Relaxed surfaces of MgGa2SiAs4 (I-42m)

Miller indices refer to the conventional cell with roughly a = 5.7 Å, c = 11.0 Å. A slab's termination, or an adsorbate's site, needn't be the most stable one. Unless it was free, the lattice is the bulk crystal's, which may come from another functional.

A (110) slab (12 As, 6 Ga, 3 Mg and 3 Si atoms), relaxed in r2SCAN+rVV10 with the first 8 atoms held:
24
Lattice="6.8693 0 0 -2.0535 6.5551 0 0 0 24.6165" pbc="T T F"
As 3.523 2.458 11.227
Ga 3.435 0 11.356
Ga -1.027 3.278 11.356
As -0.938 5.736 11.485
Si 0 0 13.39
As 0.012 2.354 13.39
Mg 2.408 3.278 13.39
As 2.573 5.84 13.39
As -0.988 5.773 6.798
As 3.392 2.554 7.257
Ga 3.061 0.121 7.739
Ga 5.615 3.598 7.739
Mg -1.954 6.482 9.164
Si 2.417 3.271 9.29
As 0.183 2.504 9.355
As 2.481 5.632 9.355
As -0.927 5.728 15.28
Ga -1.003 3.273 15.454
Ga 1.392 6.533 15.454
As 3.526 2.456 15.632
Si 2.032 3.554 17.007
Mg 6.603 0.196 17.158
As 0.006 2.73 17.642
As 2.212 5.734 17.642

A (102) slab (24 As, 12 Ga, 6 Mg and 6 Si atoms), relaxed in r2SCAN+rVV10:
48
Lattice="5.7516 0 0 0 15.9659 0 0 0 24.418" pbc="T T F"
As 4.575 6.075 6.815
As 4.038 2.175 6.87
As 4.299 9.834 7.138
As 4.108 13.788 7.106
Mg 5.394 0.053 7.496
Ga 5.435 3.925 7.665
Si 5.47 7.931 7.761
Ga 5.452 11.907 7.778
Mg 3.009 5.908 8.954
Ga 3.058 1.885 9.089
Si 2.969 13.907 9.137
Ga 2.916 9.908 9.222
As 1.604 11.961 9.243
As 1.609 15.835 9.191
As 1.496 3.832 9.3
As 1.449 7.947 9.275
As 4.517 1.896 11.102
As 4.271 13.909 11.128
Si 0.098 3.84 11.209
As 4.455 5.757 11.153
Ga 0.122 15.796 11.183
Ga 0.056 7.801 11.34
As 4.298 9.744 11.264
Mg 0.053 11.843 11.322
Mg 2.929 1.746 13.096
Ga 2.932 5.788 13.078
As 1.422 3.845 13.154
Si 2.973 9.749 13.209
Ga 2.997 13.759 13.235
As 1.58 7.832 13.265
As 1.641 11.693 13.316
As 1.395 15.646 13.29
As 4.325 5.642 15.143
As 4.371 9.757 15.118
As 4.48 1.628 15.175
Ga 0.04 3.681 15.196
As 4.484 13.719 15.227
Ga 0.183 11.704 15.329
Si 0.093 15.648 15.281
Mg 0.133 7.681 15.464
Ga 2.576 1.682 16.64
Si 2.595 5.658 16.657
Ga 2.559 9.664 16.753
Mg 2.518 13.536 16.922
As 1.424 3.755 17.28
As 1.232 15.767 17.312
As 1.162 11.414 17.548
As 1.7 7.514 17.603

A (001) slab (12 As, 6 Ga, 3 Mg and 3 Si atoms), relaxed in r2SCAN+rVV10:
24
Lattice="5.7516 0 0 0 5.7516 0 0 0 30.9278" pbc="T T F"
As 3.987 1.427 8.398
Ga 0 2.876 8.368
As 1.764 4.325 8.398
Mg 0 0 9.831
Si 2.876 2.876 9.946
As 1.512 1.518 11.309
As 4.239 4.233 11.309
Ga 2.876 0 12.694
Ga 0 2.876 12.699
As 4.402 1.349 14.081
As 1.35 4.403 14.081
Si 0 0 15.464
Mg 2.876 2.876 15.464
As 1.35 1.349 16.846
As 4.402 4.403 16.846
Ga 2.876 0 18.234
Ga 0 2.876 18.228
As 4.239 1.518 19.618
As 1.512 4.233 19.618
Si 2.876 2.876 20.982
Mg 0 0 21.097
As 1.764 1.427 22.53
As 3.987 4.325 22.53
Ga 0 2.876 22.56

A (103) slab (32 As, 16 Ga, 8 Mg and 8 Si atoms), relaxed in r2SCAN+rVV10 with the first 22 atoms held:
64
Lattice="10.6465 0 0 3.1072 11.0756 0 0 0 26.7446" pbc="T T F"
As 4.211 0.407 11.48
As 5.765 5.944 11.48
Mg 7.311 3.923 11.819
Mg 8.864 9.46 11.819
As 9.683 4.845 12.158
As 11.236 10.383 12.158
Ga 11.08 2.865 12.596
Ga 12.634 8.403 12.596
As 2.756 3.612 12.935
As 4.31 9.15 12.935
Si 4.204 1.808 13.372
Si 5.757 7.345 13.372
As 6.378 2.596 13.81
As 7.932 8.134 13.81
Ga 7.973 0.75 14.149
Ga 9.527 6.288 14.149
As 10.197 1.714 14.586
As 11.751 7.252 14.586
Mg 2.65 5.23 14.925
Mg 4.204 10.768 14.925
As 3.468 0.615 15.264
As 5.022 6.153 15.264
As 5.084 0.191 7.48
As 5.997 5.148 7.796
Si 2.87 0.067 8.069
As 11.91 10.416 8.147
As 10.402 4.697 8.173
Ga 9.659 9.575 8.434
Ga 8.077 4.014 8.495
Mg 1.491 2.644 8.601
As 4.079 3.833 8.879
Mg 2.734 8.534 8.963
As 5.26 9.115 8.98
Ga 6.546 7.003 9.417
Ga 5.089 1.684 9.515
As 8.892 7.74 9.8
As 7.43 2.212 9.932
Si 8.912 0.43 10.224
Si 10.431 5.934 10.177
As 0.421 1.335 10.645
As 1.953 6.786 10.661
Ga 3.584 4.945 11.022
Ga 5.064 10.536 11.066
Ga 6.351 4.168 15.713
Ga 8.039 9.706 15.682
As 8.675 4.929 16.083
As 10.341 10.486 16.119
Si 10.013 3.037 16.542
Si 11.785 8.618 16.542
As 1.577 3.824 16.823
As 3.374 9.336 16.933
Ga 3.333 2.18 17.211
Ga 4.965 7.451 17.332
As 5.339 3.458 17.838
Mg 9.068 6.8 17.812
As 7.153 8.584 17.781
Mg 6.843 1.114 18.115
Ga 2.135 5.675 18.241
Ga 0.355 0.243 18.308
As 9.341 2 18.536
As 11.345 7.592 18.626
Si 7.461 10.73 18.65
As 4.469 5.563 18.949
As 2.525 0.912 19.235
